Relaxed point defects in SrTiO3 (R3c)

Each is one defect in a periodic cell, named by the atoms that it adds and removes. Nearby atoms may have rearranged, and its site needn't be the most stable one. Unless it was free, the lattice is the bulk crystal's, which may come from another functional.

O in place of one Ti atom (O37Sr12Ti11, charge -1, atomic moments summing to 0.9 μB), loosely relaxed in r2SCAN:
60
Lattice="-2.765 1.5964 -9.0305 -5.53 -6.3855 -4.5152 -8.2951 4.7892 0" pbc="T T T"
Ti -8.298 -4.757 -13.49
O -8.36 -3.083 -12.501
O -15.177 -0.576 -12.357
Sr -11.058 -3.159 -12.287
O -12.393 -0.755 -12.331
Ti -8.311 -1.639 -11.194
O -9.664 -2.344 -10.266
Sr -5.535 0.035 -10.157
O -9.735 2.203 -10.225
O -12.531 2.463 -10.216
O -6.949 -2.573 -10.147
Sr -11.059 -0.192 -10.081
O -8.148 -0.056 -9.981
O -13.707 -0.048 -10.001
Ti -5.561 -3.287 -8.965
Ti -8.316 1.611 -8.972
O -8.471 3.326 -8.074
O -5.647 -1.464 -8.016
Sr -8.453 -1.633 -7.907
O -11.199 -1.38 -7.873
O -9.597 0.841 -7.791
O -12.353 1.09 -7.84
Sr -11.044 3.232 -7.847
O -6.741 -4.018 -7.729
O -9.42 -3.846 -7.698
O -4.117 0.836 -7.728
O -6.85 1.06 -7.726
Ti -5.596 -0.122 -6.835
Ti -8.336 4.769 -6.756
Ti -11.083 -0.015 -6.747
O -7.144 3.83 -5.788
Sr -11.012 -3.156 -5.665
O -6.999 -0.788 -5.724
O -9.827 4.092 -5.725
Sr -5.516 -3.192 -5.557
O -9.725 -0.91 -5.636
O -4.277 -0.867 -5.6
O -12.52 -0.708 -5.647
Sr -8.357 1.57 -5.616
O -10.973 1.616 -5.496
Sr -2.858 1.632 -5.522
O -8.154 -3.276 -5.404
O -5.512 1.53 -5.201
Ti -2.757 -1.585 -4.471
Ti -8.284 -1.603 -4.449
O -5.837 2.658 -4.444
O -8.367 0.106 -3.467
Sr -11.089 -0.007 -3.377
O -2.792 0.063 -3.406
O -6.621 2.295 -3.371
O -9.486 2.573 -3.385
O -4.006 -2.379 -3.267
O -6.819 -2.174 -3.31
Sr -8.242 4.758 -3.342
Sr -5.468 -0.107 -3.245
Ti -8.389 1.505 -2.157
Ti -2.774 1.591 -2.174
O -1.401 0.601 -1.089
O -4.178 0.788 -1.109
O -8.126 3.114 -1.05

O in place of one Ti atom (O37Sr12Ti11, charge -3, atomic moments summing to 0.9 μB), loosely relaxed in r2SCAN:
60
Lattice="-2.765 1.5964 -9.0305 -5.53 -6.3855 -4.5152 -8.2951 4.7892 0" pbc="T T T"
O -12.465 -0.955 -12.505
O -8.493 -3.211 -12.36
O -15.153 -0.638 -12.313
Ti -13.931 -1.527 -11.273
Ti -8.305 -1.6 -11.211
O -11.931 -2.246 -10.434
O -6.873 -2.559 -10.212
O -8.066 0.081 -10.185
O -13.536 -0.047 -10.107
Sr -5.514 -0.04 -10.112
Sr -8.47 -4.655 -10.022
O -9.502 -2.182 -10.034
Sr -10.97 0.001 -10.017
O -9.714 2.282 -10.033
O -12.472 2.516 -10.026
Ti -5.499 -3.175 -8.971
Ti -8.263 1.597 -8.969
Ti -2.786 1.595 -8.983
O -6.813 -4.177 -7.888
Sr -8.373 -1.654 -7.862
O -5.764 -1.65 -7.896
O -4.072 0.606 -7.912
O -9.582 0.657 -7.879
O -6.857 0.848 -7.876
Sr -5.502 3.092 -7.914
Sr -13.809 -1.561 -7.753
O -11.272 -1.466 -7.75
O -12.372 1.003 -7.758
Sr -11.028 3.18 -7.841
O -9.509 -3.927 -7.749
O -8.412 3.154 -7.71
Ti -11.053 -0.032 -6.733
Ti -5.524 -0.005 -6.689
Sr -11.043 -3.197 -5.842
O -4.201 -0.993 -5.65
O -5.401 1.479 -5.71
O -8.062 -3.227 -5.562
Sr -5.519 -3.181 -5.582
O -9.677 -0.914 -5.617
O -6.955 -0.747 -5.555
Sr -8.245 1.417 -5.587
O -10.775 1.648 -5.574
O -9.828 4.261 -5.589
O -12.472 -0.61 -5.486
O -7.411 3.64 -5.179
Ti -11.043 3.171 -4.47
Ti -8.305 -1.665 -4.434
O -4.053 -2.547 -3.425
Sr -5.514 0.076 -3.391
O -6.875 -2.277 -3.291
O -8.482 -0.067 -3.282
Sr -11.041 0.005 -3.334
O -2.949 -0.045 -3.284
O -9.6 2.542 -3.288
O -6.887 2.109 -3.247
Ti -8.244 1.596 -2.234
Ti -2.783 1.597 -2.242
O -1.395 0.619 -1.082
O -8.068 3.212 -1.061
O -4.171 0.963 -0.977

Sr in place of one O atom (O35Sr13Ti12, charge +4), loosely relaxed in r2SCAN:
60
Lattice="-2.765 1.5964 -9.0305 -5.53 -6.3855 -4.5152 -8.2951 4.7892 0" pbc="T T T"
O -12.455 -1.041 -12.52
Sr -10.974 -3.18 -12.38
O -8.321 -3.182 -12.424
O -15.042 -0.605 -12.217
Ti -8.21 -1.696 -11.253
Sr -13.076 0.47 -10.76
O -6.706 -2.689 -10.28
O -9.658 2.291 -10.206
O -9.53 -2.414 -10.051
O -12.49 -2.076 -10.106
O -8.075 -0.082 -10.115
Sr -5.47 0.043 -10.136
Sr -10.515 -0.212 -10
O -12.455 2.632 -9.945
Ti -8.187 1.484 -9.016
Ti -2.783 1.589 -8.998
Ti -5.653 -2.961 -8.692
O -12.505 0.656 -8.229
O -6.922 -4.088 -7.964
O -9.652 0.671 -7.93
O -4.11 0.741 -7.872
Sr -11.129 3.203 -7.857
O -11.058 -1.654 -7.829
O -6.897 0.807 -7.846
O -8.516 2.996 -7.814
Sr -8.369 -1.578 -7.704
O -5.691 -1.587 -7.619
Ti -8.378 4.444 -6.877
Ti -11.09 0.023 -6.83
Ti -8.319 -4.774 -6.683
Ti -5.545 0.127 -6.6
O -11.119 1.695 -5.814
O -8.194 -3.141 -5.683
O -12.504 -0.712 -5.691
O -5.56 1.755 -5.703
Sr -11.06 -3.172 -5.635
O -9.73 -0.759 -5.608
O -4.175 -0.678 -5.554
Sr -2.862 1.622 -5.583
Sr -5.61 -3.117 -5.477
Sr -8.358 1.51 -5.536
O -9.668 4.168 -5.542
O -6.953 -0.637 -5.429
Ti -8.335 -1.613 -4.41
Ti -2.763 -1.486 -4.436
Ti -5.571 3.175 -4.391
Sr -11.26 0.3 -3.85
O -4.157 -2.409 -3.416
O -6.962 2.321 -3.445
O -9.705 2.382 -3.402
O -6.9 -2.402 -3.289
Sr -5.516 -0.024 -3.295
O -2.814 -0.026 -3.266
O -4.202 2.353 -3.324
Sr -8.299 4.72 -3.254
O -8.606 -0.159 -3.134
Ti -8.31 1.547 -2.125
O -1.395 0.77 -1.074
O -8.145 3.202 -1.073
O -4.136 0.885 -0.991

Sr in place of one Ti atom (O36Sr13Ti11, charge -2), loosely relaxed in r2SCAN:
60
Lattice="-2.765 1.5964 -9.0305 -5.53 -6.3855 -4.5152 -8.2951 4.7892 0" pbc="T T T"
Ti -16.577 -0.004 -13.528
O -15.179 -0.605 -12.364
O -8.53 -3.183 -12.317
O -12.347 -0.951 -12.325
Ti -8.271 -1.588 -11.262
O -9.663 -1.869 -10.161
Sr -8.173 -4.79 -10.149
O -6.996 -2.537 -10.127
O -13.707 -0.022 -10.083
Sr -5.491 -0.015 -10.141
Sr -11.133 0.086 -10.118
O -7.994 0.083 -10.107
O -12.546 2.498 -10.109
O -9.84 2.165 -10.026
Sr -11.051 -3.193 -9.035
Ti -5.518 -3.189 -8.953
Ti -8.312 1.6 -9.024
O -8.508 3.27 -7.998
O -5.74 -1.588 -7.939
Sr -8.24 -1.516 -7.883
O -4.084 0.592 -7.948
Sr -11.055 3.207 -7.883
Sr -5.541 3.172 -7.931
O -6.751 -4.135 -7.79
O -9.58 0.661 -7.801
O -6.855 1 -7.781
O -12.353 1.069 -7.804
O -11.497 -1.415 -7.702
O -9.354 -3.676 -7.625
Ti -5.509 -0.019 -6.766
Ti -8.311 4.77 -6.783
Ti -8.279 -4.78 -6.719
Ti -11.066 0.009 -6.711
O -4.26 -1.12 -5.658
O -7.356 3.739 -5.668
O -9.896 4.144 -5.694
Sr -11.047 -3.188 -5.63
Sr -5.549 -3.216 -5.591
O -9.755 -0.981 -5.612
O -7.023 -0.68 -5.638
O -5.086 1.317 -5.642
Sr -8.353 1.501 -5.588
O -12.535 -0.564 -5.467
O -10.852 1.567 -5.512
O -8.056 -3.264 -5.419
Ti -8.261 -1.617 -4.468
Ti -2.784 -1.602 -4.537
O -6.769 -2.15 -3.372
Sr -5.461 -0.076 -3.361
O -2.898 0.049 -3.388
Sr -8.39 4.788 -3.375
O -4.024 -2.48 -3.334
Sr -11.084 0.009 -3.338
O -8.558 -0.047 -3.333
O -9.579 2.555 -3.34
O -6.839 1.943 -3.174
Ti -8.311 1.579 -2.23
O -1.445 0.635 -1.064
O -4.215 0.947 -1.079
O -8.105 3.204 -1.105

Ti in place of one O atom (O35Sr12Ti13, charge +4), loosely relaxed in r2SCAN:
60
Lattice="-2.765 1.5964 -9.0305 -5.53 -6.3855 -4.5152 -8.2951 4.7892 0" pbc="T T T"
O -8.245 -3.103 -12.524
Sr -10.999 -3.215 -12.373
O -12.411 -0.452 -12.134
O -14.945 -0.418 -11.714
Ti -8.281 -1.643 -11.295
O -12.397 1.934 -10.467
Ti -13.456 0.252 -10.369
O -6.707 -2.944 -10.24
O -9.683 -2.464 -10.198
Sr -5.512 0.041 -10.174
O -9.623 2.294 -10.203
Sr -10.668 -0.087 -10.056
O -8.164 -0.209 -9.987
O -12.704 -1.75 -9.927
Ti -8.22 1.521 -9.026
Ti -2.856 1.631 -8.987
Ti -11.059 -3.181 -8.888
Ti -5.682 -2.968 -8.677
O -12.712 0.475 -8.332
O -8.097 3.248 -8.131
O -5.306 -1.347 -7.99
O -10.92 -1.578 -7.883
O -9.707 0.876 -7.869
O -6.893 0.851 -7.857
Sr -11.088 3.116 -7.872
Sr -8.377 -1.53 -7.735
O -4.055 0.946 -7.735
O -6.987 -3.716 -7.619
Ti -8.359 4.488 -6.835
Ti -8.35 -4.738 -6.654
Ti -11.06 -0.033 -6.727
Ti -5.574 0.07 -6.655
O -11.349 1.567 -5.762
O -9.698 3.681 -5.803
O -6.912 -0.913 -5.739
O -12.42 -0.971 -5.639
O -9.696 -0.725 -5.609
Sr -8.317 1.508 -5.581
Sr -2.978 1.631 -5.565
O -5.715 1.702 -5.6
Sr -5.595 -3.11 -5.481
O -4.188 -0.707 -5.534
O -8.488 -3.279 -5.426
Ti -2.766 -1.506 -4.467
Ti -8.336 -1.55 -4.366
Sr -11.156 0.22 -3.663
O -8.067 0.092 -3.539
O -2.574 0.084 -3.486
Sr -5.512 0 -3.359
O -9.681 2.359 -3.377
O -6.847 -2.368 -3.313
O -4.091 -2.342 -3.271
O -4.196 2.378 -3.342
O -6.94 2.527 -3.327
Sr -8.308 4.642 -3.151
Ti -8.301 1.498 -2.211
O -4.12 0.614 -1.247
Sr -5.571 3.165 -1.164
O -1.387 0.755 -1.071
O -8.334 3.051 -0.92

Ti in place of one O atom (O35Sr12Ti13, charge +6), loosely relaxed in r2SCAN:
60
Lattice="-2.765 1.5964 -9.0305 -5.53 -6.3855 -4.5152 -8.2951 4.7892 0" pbc="T T T"
O -8.417 -3.103 -12.519
O -12.17 -0.744 -11.821
O -14.563 -0.248 -11.834
Ti -8.372 -1.522 -11.357
Ti -12.916 0.874 -11.296
O -6.298 -2.9 -10.455
O -9.624 2.203 -10.275
Sr -8.262 -4.725 -10.167
Sr -5.554 -0.018 -10.168
O -9.599 -2.481 -10.103
Sr -10.632 -0.188 -9.891
O -8.114 -0.204 -9.948
O -12.191 1.842 -9.932
Ti -11.029 -3.206 -8.99
Ti -8.189 1.519 -8.99
Ti -5.589 -3.096 -8.731
O -8.389 3.294 -8.036
O -7.034 -3.883 -7.888
O -11.066 -1.623 -7.882
O -5.596 -1.489 -7.948
Sr -8.345 -1.574 -7.756
O -12.621 0.624 -7.813
O -9.674 0.781 -7.824
O -4.055 0.823 -7.776
O -6.913 0.938 -7.763
Sr -11.094 3.126 -7.825
Sr -5.511 3.182 -7.834
Ti -11.088 -0.017 -6.818
Ti -5.455 0.107 -6.68
Ti -8.28 4.523 -6.736
O -11.117 1.673 -5.767
O -9.727 4.076 -5.657
Sr -5.672 -3.06 -5.621
O -12.512 -0.965 -5.635
O -9.801 -0.918 -5.567
O -4.253 -0.835 -5.623
O -7.036 -0.761 -5.532
Sr -8.357 1.534 -5.544
O -5.504 1.581 -5.529
O -6.999 3.909 -5.502
O -8.339 -3.242 -5.415
Ti -8.344 -1.591 -4.539
Ti -2.749 -1.496 -4.457
Sr -11.571 0.386 -3.945
Sr -5.472 0.022 -3.378
O -8.874 0.061 -3.365
O -2.819 0.106 -3.441
O -4.206 -2.306 -3.337
O -6.98 2.308 -3.32
O -9.792 2.48 -3.296
Sr -8.298 4.676 -3.28
O -6.878 -2.213 -3.239
O -4.225 2.438 -3.22
Ti -2.878 1.586 -2.243
Ti -8.179 1.583 -2.148
O -1.421 0.698 -1.174
O -4.126 0.709 -1.102
Sr -5.573 3.202 -1.14
O -8.305 3.025 -0.934
Ti -0.163 0.069 -0.074

Ti in place of one O atom (O35Sr12Ti13, charge +5, atomic moments summing to 0.8 μB), loosely relaxed in r2SCAN:
60
Lattice="-2.765 1.5964 -9.0305 -5.53 -6.3855 -4.5152 -8.2951 4.7892 0" pbc="T T T"
O -8.402 -3.11 -12.517
Sr -11.04 -3.195 -12.353
O -12.238 -0.794 -11.983
O -14.646 -0.291 -11.883
Ti -8.359 -1.548 -11.336
Ti -13.026 0.824 -11.232
O -6.391 -2.94 -10.429
O -9.614 2.208 -10.261
Sr -8.275 -4.739 -10.157
Sr -5.528 -0.031 -10.17
O -9.594 -2.471 -10.091
Sr -10.696 -0.149 -9.956
O -12.265 2.058 -9.965
O -8.113 -0.202 -9.947
Ti -8.199 1.511 -8.994
Ti -5.585 -3.084 -8.73
O -8.429 3.269 -8.031
O -7.01 -3.905 -7.867
O -11.08 -1.603 -7.9
O -5.639 -1.476 -7.937
O -9.679 0.765 -7.856
Sr -8.352 -1.581 -7.752
O -12.58 0.683 -7.822
O -4.068 0.818 -7.786
Sr -11.102 3.13 -7.839
O -9.747 -3.936 -7.722
O -6.922 0.951 -7.738
Ti -11.077 -0.013 -6.831
Ti -8.277 4.517 -6.756
Ti -5.473 0.101 -6.673
O -11.071 1.692 -5.768
O -12.504 -0.932 -5.651
Sr -5.677 -3.061 -5.602
O -9.78 -0.891 -5.581
O -4.238 -0.845 -5.633
O -9.703 4.097 -5.618
O -7.011 -0.758 -5.519
Sr -8.352 1.525 -5.519
O -5.471 1.574 -5.514
O -6.969 3.885 -5.545
O -8.318 -3.242 -5.433
Ti -8.357 -1.577 -4.5
Ti -2.743 -1.494 -4.461
Ti -5.514 3.169 -4.463
Sr -11.519 0.392 -3.952
Sr -5.485 0.011 -3.366
O -2.828 0.098 -3.427
O -4.191 -2.314 -3.329
O -8.729 -0.012 -3.293
O -6.965 2.317 -3.322
O -9.768 2.468 -3.309
Sr -8.286 4.689 -3.29
O -6.866 -2.254 -3.233
Ti -2.871 1.594 -2.226
Ti -8.206 1.549 -2.148
O -1.411 0.688 -1.168
O -4.117 0.709 -1.083
Sr -5.575 3.206 -1.121
O -8.269 3.052 -0.94
Ti -0.142 0.059 -0.069

Ti in place of one Sr atom (O36Sr11Ti13, charge +2), loosely relaxed in r2SCAN:
60
Lattice="-2.765 1.5964 -9.0305 -5.53 -6.3855 -4.5152 -8.2951 4.7892 0" pbc="T T T"
Sr -10.976 -3.221 -12.386
O -12.339 -0.957 -12.333
O -15.093 -0.591 -12.344
O -8.353 -3.469 -12.048
Ti -13.67 -1.685 -11.302
Ti -8.283 -1.577 -11.263
Ti -7.426 -4.65 -10.704
O -13.854 0.102 -10.278
O -12.574 2.546 -10.166
O -9.855 -2.194 -10.099
O -8.149 -0.051 -10.133
Sr -11.029 0.049 -10.129
Sr -5.485 0.055 -10.113
O -9.759 2.316 -10.061
O -7.143 -2.777 -10.043
Ti -10.97 -3.192 -9.004
Ti -5.465 -3.102 -8.954
Ti -8.237 1.588 -9.008
O -12.392 0.851 -7.955
O -9.642 -3.918 -7.86
Sr -13.805 -1.583 -7.863
Sr -8.28 -1.606 -7.882
O -5.662 -1.615 -7.869
O -9.618 0.658 -7.878
O -6.861 0.873 -7.868
Sr -11.04 3.2 -7.875
O -6.822 -4.154 -7.815
O -11.173 -1.619 -7.76
O -4.064 0.629 -7.847
O -8.471 3.16 -7.755
Ti -8.274 -4.775 -6.828
Ti -11.001 -0.004 -6.772
Ti -5.435 0.075 -6.709
O -8.248 -3.159 -5.653
Sr -5.525 -3.149 -5.654
O -10.903 1.745 -5.695
Sr -11.005 -3.2 -5.643
O -6.986 -0.723 -5.608
Sr -8.236 1.533 -5.614
O -5.524 1.648 -5.636
O -10.007 4.598 -5.617
O -4.33 -0.919 -5.497
O -9.746 -0.833 -5.537
O -12.513 -0.578 -5.537
O -7.106 3.952 -5.467
Ti -13.821 -1.57 -4.581
Ti -8.231 -1.611 -4.548
Ti -2.776 -1.508 -4.511
Sr -10.891 0.131 -3.476
O -9.563 2.516 -3.465
O -6.8 -2.458 -3.424
Sr -5.508 0.022 -3.356
O -4.058 -2.609 -3.309
O -8.327 -0.048 -3.297
O -6.832 2.283 -3.308
O -2.9 -0.093 -3.165
Ti -8.224 1.604 -2.274
O -8.164 3.242 -1.093
O -1.434 0.796 -0.96
O -4.228 0.917 -1.032

Ti in place of one Sr atom (O36Sr11Ti13, charge +1, atomic moments summing to 0.9 μB), loosely relaxed in r2SCAN:
60
Lattice="-2.765 1.5964 -9.0305 -5.53 -6.3855 -4.5152 -8.2951 4.7892 0" pbc="T T T"
Sr -10.985 -3.214 -12.387
O -12.354 -0.964 -12.352
O -15.139 -0.683 -12.365
O -8.374 -3.403 -12.103
Ti -13.709 -1.658 -11.279
Ti -8.267 -1.567 -11.265
Ti -7.526 -4.597 -10.643
O -8.166 -0.011 -10.155
O -13.819 0.091 -10.236
O -12.565 2.562 -10.155
O -9.848 -2.19 -10.095
Sr -11.041 0.045 -10.127
Sr -5.492 0.049 -10.116
O -7.111 -2.66 -10.029
O -9.765 2.335 -10.049
Ti -10.977 -3.191 -9.011
Ti -8.24 1.597 -8.999
Ti -13.753 1.667 -8.963
O -9.635 -3.921 -7.865
Sr -13.801 -1.585 -7.889
Sr -8.269 -1.597 -7.883
O -9.611 0.645 -7.879
O -4.083 0.624 -7.863
O -12.372 0.847 -7.95
O -6.855 0.857 -7.884
Sr -11.031 3.214 -7.874
O -6.824 -4.16 -7.834
O -11.168 -1.625 -7.753
O -5.651 -1.631 -7.842
O -8.444 3.143 -7.748
Ti -8.269 -4.776 -6.827
Ti -11.003 0.005 -6.761
Ti -5.44 0.06 -6.716
Sr -5.513 -3.156 -5.652
O -8.236 -3.149 -5.668
O -10.913 1.732 -5.707
Sr -11.015 -3.188 -5.64
O -6.99 -0.704 -5.599
Sr -8.248 1.546 -5.603
O -5.516 1.648 -5.647
O -9.926 4.469 -5.607
O -4.309 -0.914 -5.503
O -9.751 -0.837 -5.529
O -12.513 -0.586 -5.542
O -7.077 3.943 -5.478
Ti -13.809 -1.576 -4.563
Ti -8.237 -1.607 -4.534
Ti -2.734 -1.503 -4.525
O -9.562 2.497 -3.464
O -6.809 -2.437 -3.429
Sr -5.497 0.02 -3.356
Sr -10.931 0.085 -3.44
O -4.064 -2.603 -3.321
O -8.343 -0.058 -3.282
O -6.831 2.263 -3.315
O -2.893 -0.098 -3.167
Ti -8.23 1.6 -2.263
O -8.179 3.256 -1.132
O -1.436 0.794 -0.966
O -4.234 0.932 -1.032
